Relaxed surfaces of K4S21Sc14 (C2/m)

Miller indices refer to the conventional cell with roughly a = 6.4 Å, b = 26.1 Å, c = 10.6 Å, beta = 89.8°. A slab's termination, or an adsorbate's site, needn't be the most stable one. Unless it was free, the lattice is the bulk crystal's, which may come from another functional.

A (001) slab with K2S21Sc14 beyond the crystal's formula (14 K, 84 S and 56 Sc atoms), relaxed in r2SCAN:
154
Lattice="12.8479 0 0 -3.212 13.0477 0 0 0 36.7175" pbc="T T F"
K 5.304 5.489 7.975
K -1.076 5.597 7.966
K 6.431 11.253 8.03
S 4.275 0.002 10.115
S 10.7 0.015 10.144
S 1.048 1.884 10.116
S 7.488 1.865 10.119
S 10.695 3.75 10.137
S 1.04 5.593 10.135
S 7.46 5.595 10.125
S 4.281 7.436 10.126
S 10.685 7.432 10.133
S 1.056 9.306 10.108
S 7.479 9.312 10.112
S -2.173 11.178 10.115
S 4.275 11.179 10.131
S 4.266 3.739 10.157
Sc 2.123 0.004 11.352
Sc 8.541 0.021 11.437
Sc 5.346 1.854 11.399
Sc 11.78 1.89 11.426
Sc 2.108 3.726 11.432
Sc 8.536 3.731 11.425
Sc 2.117 7.463 11.422
Sc -1.086 9.319 11.386
Sc 2.103 11.175 11.38
Sc 8.567 11.173 11.439
Sc -1.1 5.599 11.545
Sc 8.538 7.444 11.455
Sc 5.341 9.294 11.458
Sc 5.336 5.599 11.55
S -0.027 11.189 13.047
S 12.839 0.004 13.06
S 3.189 1.86 13.057
S 9.617 1.867 13.065
S -0.014 3.721 13.084
S 6.409 3.71 13.078
S 3.175 5.593 13.077
S 9.6 5.586 13.079
S -0.016 7.473 13.073
S 6.412 7.468 13.081
S 3.192 9.325 13.058
S 9.625 9.316 13.061
S 6.404 11.188 13.066
S 3.195 13.039 13.06
Sc 4.273 0.001 14.678
Sc 10.695 -0.001 14.686
Sc 1.033 1.872 14.693
Sc 7.464 1.88 14.695
Sc 4.274 3.733 14.681
Sc 10.688 3.735 14.679
Sc 1.051 5.595 14.673
Sc 7.473 5.6 14.665
Sc 4.269 7.447 14.663
Sc 10.681 7.451 14.668
Sc 1.063 9.314 14.671
Sc 7.478 9.314 14.673
Sc -2.179 11.175 14.685
Sc 4.253 11.173 14.691
S 5.324 1.859 15.998
S 11.75 1.862 16
S 2.121 3.729 16.018
S 8.54 3.73 16.026
S -1.094 5.596 16.029
S 5.328 5.59 16.032
S 2.121 7.461 16.024
S 8.546 7.46 16.03
S -1.09 9.322 16.007
S 5.329 9.318 16.017
S 2.114 11.184 15.99
S 8.543 11.185 15.996
S -1.089 13.044 15.999
S 5.331 13.046 16.005
K 3.173 1.855 18.358
K 9.601 1.856 18.363
K 3.176 5.582 18.359
K 9.603 5.575 18.362
K -0.034 7.473 18.356
K 6.393 7.466 18.358
K -0.032 11.192 18.355
K 6.396 11.193 18.359
S 4.238 0.002 20.713
S 10.658 0.004 20.719
S 1.026 1.863 20.722
S 7.455 1.863 20.727
S 4.24 3.73 20.701
S 10.659 3.726 20.71
S 1.023 5.588 20.688
S 7.448 5.587 20.693
S 4.241 7.457 20.686
S 10.663 7.451 20.689
S 1.029 9.318 20.692
S 7.448 9.319 20.699
S -2.181 11.186 20.717
S 4.245 11.189 20.72
Sc 2.086 0.001 22.031
Sc 8.508 -0.001 22.04
Sc 5.317 1.875 22.026
Sc 11.749 1.873 22.033
Sc 2.091 3.734 22.045
Sc 8.506 3.734 22.047
Sc 8.518 7.453 22.045
Sc -1.119 9.312 22.038
Sc 5.295 9.315 22.037
Sc 2.105 11.168 22.022
Sc 8.536 11.176 22.024
Sc -1.112 5.597 22.05
Sc 5.3 5.6 22.054
Sc 2.096 7.447 22.052
S 3.157 5.58 23.637
S 9.586 5.574 23.644
S -0.031 7.462 23.638
S 6.394 7.454 23.64
S 3.16 9.338 23.64
S 9.583 9.326 23.634
S 6.374 0.009 23.658
S 3.165 1.86 23.652
S 9.596 1.859 23.671
S -0.056 3.732 23.657
S 6.377 3.723 23.659
S -0.048 11.18 23.652
S 6.38 11.188 23.66
S 9.578 13.044 23.658
Sc 4.233 7.449 25.167
Sc 10.669 7.449 25.172
Sc 1.002 1.875 25.279
Sc 7.466 1.873 25.337
Sc 10.655 3.728 25.331
Sc 4.229 3.753 25.26
Sc 1.031 5.604 25.263
Sc 7.452 5.585 25.296
Sc 1.033 9.317 25.293
Sc 7.462 9.321 25.286
Sc -2.211 11.158 25.292
Sc 4.223 11.194 25.319
Sc 1.028 13.027 25.281
Sc 7.446 13.044 25.365
S 5.294 1.868 26.586
S 11.742 1.87 26.602
S 2.09 3.736 26.605
S 8.513 3.742 26.609
S -1.116 5.615 26.585
S 5.288 5.611 26.591
S 2.109 7.453 26.592
S 8.529 7.455 26.583
S -1.126 9.298 26.58
S 5.303 9.308 26.561
S 2.081 11.182 26.599
S 8.521 11.164 26.602
S -1.131 13.033 26.574
S 5.294 13.046 26.602
K 3.138 1.794 28.687
K 4.265 7.559 28.742
K 10.645 7.45 28.752

A (001) slab (4 K, 21 S and 14 Sc atoms), relaxed in r2SCAN:
39
Lattice="6.4239 0 0 -3.212 13.0477 0 0 0 26.1388" pbc="T T F"
K 3.2 1.82 8.09
K -0.011 7.5 8.088
S 1.039 1.865 10.129
S 4.274 3.738 10.117
S 1.062 5.583 10.117
S 4.25 7.455 10.124
S 1.067 9.329 10.136
S -2.144 11.183 10.118
S 1.068 13.038 10.138
Sc 2.155 11.179 11.44
Sc -1.096 13.023 11.449
Sc 5.334 1.868 11.474
Sc 2.124 3.736 11.465
Sc -1.09 5.594 11.468
Sc 2.123 7.454 11.477
Sc -1.097 9.336 11.453
S 6.407 0 13.069
S 3.181 1.862 13.07
S -0.02 3.729 13.068
S 3.198 5.588 13.07
S -0.019 7.46 13.069
S 3.198 9.318 13.071
S -0.003 11.185 13.069
Sc 4.275 0.024 14.69
Sc 1.024 1.869 14.699
Sc 4.276 3.711 14.686
Sc 1.055 5.593 14.662
Sc 4.268 7.454 14.67
Sc 1.054 9.312 14.674
Sc -2.156 11.179 14.664
S 2.11 0.009 16
S 5.322 1.865 16.021
S 2.112 3.719 16.002
S -1.071 5.593 16.015
S 2.117 7.465 16.022
S -1.096 9.31 16.022
S 2.139 11.183 16.01
K -0.021 11.228 18.049
K 3.189 5.548 18.05

A (001) slab with K2S21Sc14 beyond the crystal's formula (6 K, 42 S and 28 Sc atoms), relaxed in r2SCAN:
76
Lattice="6.4239 0 0 -3.212 13.0477 0 0 0 36.7175" pbc="T T F"
K -0.022 7.457 7.978
S 1.064 1.872 10.119
S 4.275 3.749 10.126
S 1.054 5.604 10.136
S 4.253 7.457 10.135
S 1.056 9.311 10.136
S -2.15 11.164 10.128
S 1.067 13.043 10.119
Sc 5.341 1.871 11.356
Sc 2.136 3.722 11.387
Sc -1.099 9.326 11.448
Sc 2.135 11.192 11.388
Sc -1.081 13.046 11.352
Sc -1.101 5.586 11.452
Sc 2.119 7.454 11.478
S 6.418 0.004 13.056
S 3.197 1.863 13.055
S -0.008 3.722 13.064
S 3.191 5.584 13.074
S -0.024 7.458 13.079
S 3.191 9.329 13.074
S -0.017 11.191 13.063
Sc 1.037 1.873 14.69
Sc 4.273 3.736 14.674
Sc 1.057 5.604 14.669
Sc 4.271 7.455 14.668
Sc 1.064 9.316 14.678
Sc -2.173 11.17 14.691
Sc 1.062 13.044 14.68
S 2.123 0.003 16
S 5.33 1.863 15.992
S 2.123 3.727 16.012
S -1.089 5.588 16.027
S 2.123 7.456 16.03
S -1.09 9.321 16.021
S 2.118 11.191 15.999
K 3.182 1.853 18.358
K 3.179 5.577 18.358
K -0.034 7.471 18.359
K -0.037 11.194 18.36
S 1.027 1.857 20.718
S 4.235 3.726 20.697
S 1.022 5.591 20.687
S 4.234 7.459 20.691
S 1.022 9.321 20.705
S -2.185 11.184 20.725
S 1.022 13.044 20.717
Sc 2.083 0.003 22.038
Sc 5.318 1.877 22.027
Sc 2.081 3.732 22.04
Sc -1.126 5.592 22.049
Sc 2.089 7.443 22.049
Sc -1.128 9.312 22.044
Sc 2.108 11.175 22.027
S -0.046 3.719 23.643
S 3.17 5.589 23.639
S -0.045 7.463 23.644
S 3.162 1.857 23.655
S 3.153 9.325 23.653
S -0.052 11.185 23.663
S 3.151 13.044 23.662
Sc 1.026 5.593 25.239
Sc 1.011 1.855 25.33
Sc 4.244 3.722 25.269
Sc 4.246 7.461 25.265
Sc 1.01 9.325 25.331
Sc 4.226 0.001 25.366
Sc -2.196 11.176 25.362
S 2.078 0.005 26.599
S 5.295 1.883 26.59
S 2.09 3.737 26.581
S -1.108 5.591 26.583
S 2.091 7.444 26.582
S -1.13 9.298 26.592
S 2.081 11.176 26.598
K 3.167 5.591 28.739

A (001) slab (8 K, 42 S and 28 Sc atoms), relaxed in r2SCAN:
78
Lattice="6.4239 0 0 -3.212 13.0477 0 0 0 36.7175" pbc="T T F"
K 2.118 3.658 8.013
K -1.094 9.389 8.013
S 4.265 0 10.104
S 1.057 1.874 10.146
S 4.257 3.734 10.124
S 1.061 5.581 10.112
S 4.273 7.466 10.112
S 1.045 9.314 10.124
S -2.155 11.174 10.146
Sc 2.143 0 11.422
Sc 5.32 1.859 11.423
Sc -1.088 5.601 11.446
Sc 2.124 7.446 11.446
Sc 2.108 11.189 11.423
Sc 2.122 3.745 11.542
Sc -1.09 9.303 11.542
S 6.411 0 13.059
S 3.192 1.855 13.073
S -0.033 3.723 13.072
S 3.201 5.603 13.072
S -0.011 7.445 13.072
S 3.179 9.325 13.072
S -0.02 11.193 13.073
Sc 4.276 0 14.688
Sc 1.035 1.875 14.695
Sc 4.269 3.733 14.676
Sc 1.05 5.595 14.664
Sc 4.262 7.453 14.664
Sc 1.057 9.315 14.676
Sc -2.177 11.173 14.695
S 2.117 0 16.005
S 5.327 1.865 16.003
S 2.118 3.732 16.019
S -1.091 5.594 16.025
S 2.121 7.454 16.025
S -1.094 9.316 16.019
S 2.116 11.182 16.003
K 3.179 1.856 18.359
K 3.179 5.581 18.359
K -0.033 7.467 18.359
K -0.033 11.192 18.359
S 4.24 0 20.712
S 1.03 1.865 20.714
S 4.239 3.732 20.699
S 1.024 5.594 20.692
S 4.236 7.454 20.692
S 1.027 9.316 20.699
S -2.182 11.182 20.714
Sc 2.081 0 22.03
Sc 5.322 1.875 22.022
Sc 2.088 3.733 22.041
Sc -1.124 9.315 22.041
Sc 2.11 11.173 22.022
Sc -1.117 5.595 22.054
Sc 2.095 7.453 22.054
S 3.165 1.855 23.644
S -0.034 3.723 23.646
S 3.156 5.603 23.645
S -0.056 7.445 23.645
S 3.178 9.325 23.646
S -0.047 11.193 23.644
S 6.37 0 23.658
Sc 4.236 3.745 25.176
Sc 1.024 9.303 25.176
Sc 4.214 0 25.296
Sc 1.037 1.859 25.295
Sc 1.021 5.601 25.272
Sc 4.233 7.446 25.272
Sc -2.175 11.189 25.295
S 2.092 0 26.613
S 5.3 1.874 26.572
S 2.1 3.734 26.593
S -1.127 5.581 26.605
S 2.085 7.466 26.605
S -1.112 9.314 26.593
S 2.088 11.174 26.572
K 4.239 3.658 28.705
K 1.027 9.389 28.705

A (001) slab with K2S42Sc28 beyond the crystal's formula (10 K, 84 S and 56 Sc atoms), relaxed in r2SCAN:
150
Lattice="12.8479 0 0 -3.212 13.0477 0 0 0 36.7175" pbc="T T F"
K 6.413 7.455 7.88
S 4.273 0.001 10.129
S 1.056 1.868 10.128
S 7.481 1.868 10.131
S 4.278 3.746 10.138
S 10.685 3.731 10.128
S 1.054 5.599 10.13
S 7.472 5.604 10.141
S 4.277 7.456 10.141
S 10.668 7.457 10.136
S 1.056 9.315 10.13
S 7.473 9.309 10.141
S -2.164 11.182 10.13
S 4.276 11.166 10.139
S 7.482 13.042 10.129
Sc 2.125 0.001 11.354
Sc 5.335 1.868 11.364
Sc 11.758 1.868 11.359
Sc 2.121 3.735 11.364
Sc 8.554 3.718 11.385
Sc -1.096 5.595 11.369
Sc 5.325 5.583 11.447
Sc 2.103 7.454 11.389
Sc 8.557 7.454 11.449
Sc -1.093 9.317 11.367
Sc 5.326 9.328 11.443
Sc 2.121 11.179 11.365
Sc 8.553 11.193 11.385
Sc 5.337 13.046 11.362
S 12.835 0.004 13.064
S 3.19 1.867 13.062
S 9.614 1.862 13.064
S -0.017 3.729 13.065
S 6.414 3.724 13.073
S 3.187 5.594 13.073
S 9.62 5.584 13.073
S -0.024 7.457 13.066
S 6.407 7.457 13.086
S 3.189 9.318 13.074
S 9.62 9.328 13.073
S -0.025 11.185 13.063
S 6.404 11.187 13.072
S 3.2 13.045 13.066
Sc 4.275 -0.001 14.681
Sc 1.036 1.867 14.691
Sc 7.462 1.872 14.694
Sc 4.273 3.727 14.678
Sc 10.693 3.728 14.677
Sc 1.056 5.596 14.67
Sc 7.474 5.599 14.676
Sc 4.27 7.456 14.675
Sc 10.687 7.456 14.671
Sc 1.064 9.323 14.677
Sc 7.482 9.321 14.684
Sc -2.176 11.175 14.692
Sc 4.253 11.179 14.697
Sc 7.484 13.046 14.682
S 2.122 0.002 16.003
S 8.545 0.002 16.011
S 5.327 1.862 15.999
S 11.754 1.866 15.998
S 2.118 3.729 16.013
S 8.547 3.729 16.019
S -1.09 5.592 16.021
S 5.33 5.589 16.03
S 2.116 7.455 16.024
S 8.549 7.456 16.03
S -1.091 9.318 16.015
S 5.33 9.319 16.026
S 2.114 11.186 16.001
S 8.543 11.188 16.004
K 3.176 1.854 18.356
K 9.609 1.854 18.359
K 3.174 5.58 18.356
K 9.607 5.576 18.36
K -0.038 7.471 18.357
K 6.395 7.468 18.361
K -0.04 11.193 18.358
K 6.393 11.194 18.361
S 1.026 1.859 20.713
S 7.455 1.861 20.717
S 4.24 3.728 20.692
S 10.66 3.73 20.702
S 1.02 5.592 20.687
S 7.453 5.593 20.693
S 4.239 7.459 20.688
S 10.659 7.456 20.696
S 1.022 9.319 20.698
S 7.451 9.318 20.704
S -2.185 11.182 20.72
S 4.243 11.185 20.718
S 1.024 13.046 20.707
S 7.447 13.046 20.715
Sc 2.085 0.002 22.035
Sc 8.506 0.001 22.036
Sc 5.316 1.868 22.021
Sc 11.745 1.873 22.026
Sc 2.087 3.726 22.034
Sc 8.506 3.724 22.04
Sc -1.118 5.592 22.047
Sc 5.3 5.592 22.042
Sc 2.095 7.449 22.042
Sc 8.513 7.452 22.047
Sc -1.124 9.32 22.041
Sc 5.296 9.321 22.04
Sc 2.107 11.175 22.023
Sc 8.533 11.181 22.027
S 3.165 1.86 23.645
S -0.051 3.719 23.644
S 6.38 3.73 23.644
S 3.162 5.59 23.632
S -0.051 7.464 23.645
S 6.382 7.453 23.645
S 3.155 9.324 23.644
S 6.369 0.002 23.652
S 9.594 1.863 23.655
S 9.593 5.59 23.651
S 9.586 9.319 23.653
S -0.045 11.186 23.653
S 6.379 11.181 23.655
S 9.582 13.043 23.654
Sc 1.016 1.854 25.333
Sc 4.243 3.72 25.274
Sc 1.012 5.594 25.268
Sc 7.466 5.594 25.328
Sc 4.244 7.464 25.27
Sc 10.665 7.452 25.349
Sc 1.015 9.33 25.332
Sc 4.232 0.002 25.355
Sc 10.656 -0.001 25.363
Sc 7.448 1.869 25.352
Sc 10.662 3.731 25.351
Sc 7.448 9.313 25.354
Sc -2.189 11.18 25.358
Sc 4.234 11.18 25.353
S 2.087 0.006 26.588
S 8.508 -0.001 26.588
S 5.293 1.882 26.579
S 11.733 1.866 26.588
S 2.097 3.739 26.577
S 8.513 3.733 26.587
S -1.099 5.591 26.581
S 5.292 5.592 26.577
S 2.097 7.444 26.576
S 8.515 7.449 26.588
S -1.116 9.317 26.589
S 5.291 9.301 26.58
S 2.088 11.18 26.586
S 8.513 11.18 26.589
K 3.156 5.593 28.837

A (001) slab with S21Sc14 beyond the crystal's formula (4 K, 42 S and 28 Sc atoms), relaxed in r2SCAN:
74
Lattice="6.4239 0 0 -3.212 13.0477 0 0 0 32.0453" pbc="T T F"
S 4.266 0 7.803
S 1.052 1.864 7.803
S 4.265 3.728 7.801
S 1.052 5.592 7.801
S 4.264 7.456 7.801
S 1.053 9.32 7.801
S -2.16 11.184 7.803
Sc 2.121 0 9.022
Sc 5.33 1.866 9.024
Sc 2.12 3.729 9.023
Sc -1.094 5.594 9.023
Sc 2.118 7.454 9.023
Sc -1.092 9.319 9.023
Sc 2.118 11.182 9.024
S 6.407 0 10.737
S 3.185 1.865 10.736
S -0.018 3.728 10.737
S 3.193 5.592 10.736
S -0.019 7.456 10.736
S 3.194 9.319 10.737
S -0.027 11.183 10.736
Sc 4.274 0 12.348
Sc 4.269 3.721 12.343
Sc 1.049 5.592 12.337
Sc 4.261 7.456 12.337
Sc 1.057 9.327 12.343
Sc 1.037 1.866 12.359
Sc -2.175 11.181 12.359
S 2.12 0 13.675
S 5.327 1.865 13.667
S 2.118 3.732 13.682
S -1.094 5.593 13.686
S 2.118 7.455 13.686
S -1.094 9.316 13.682
S 2.115 11.183 13.667
K 3.179 1.855 16.023
K 3.179 5.579 16.023
K -0.033 7.468 16.023
K -0.033 11.192 16.023
S 4.237 0 18.37
S 1.03 1.865 18.378
S 4.239 3.732 18.364
S 1.027 5.593 18.359
S 4.239 7.455 18.359
S 1.027 9.316 18.364
S -2.182 11.183 18.378
Sc 2.083 0 19.697
Sc 5.32 1.866 19.686
Sc 2.088 3.721 19.702
Sc -1.116 5.592 19.708
Sc 2.096 7.456 19.708
Sc -1.124 9.327 19.702
Sc 2.108 11.181 19.686
S 6.374 0 21.308
S 3.172 1.865 21.31
S -0.049 3.728 21.308
S 3.164 5.592 21.309
S -0.048 7.456 21.309
S 3.163 9.319 21.308
S -0.04 11.183 21.31
Sc 4.236 0 23.023
Sc 1.027 1.866 23.021
Sc 4.237 3.729 23.023
Sc 1.027 5.594 23.022
Sc 4.239 7.454 23.022
Sc 1.025 9.319 23.023
Sc -2.185 11.182 23.021
S 2.091 0 24.243
S 5.305 1.864 24.242
S 2.092 3.728 24.244
S -1.119 5.592 24.245
S 2.093 7.456 24.245
S -1.12 9.32 24.244
S 2.093 11.184 24.242
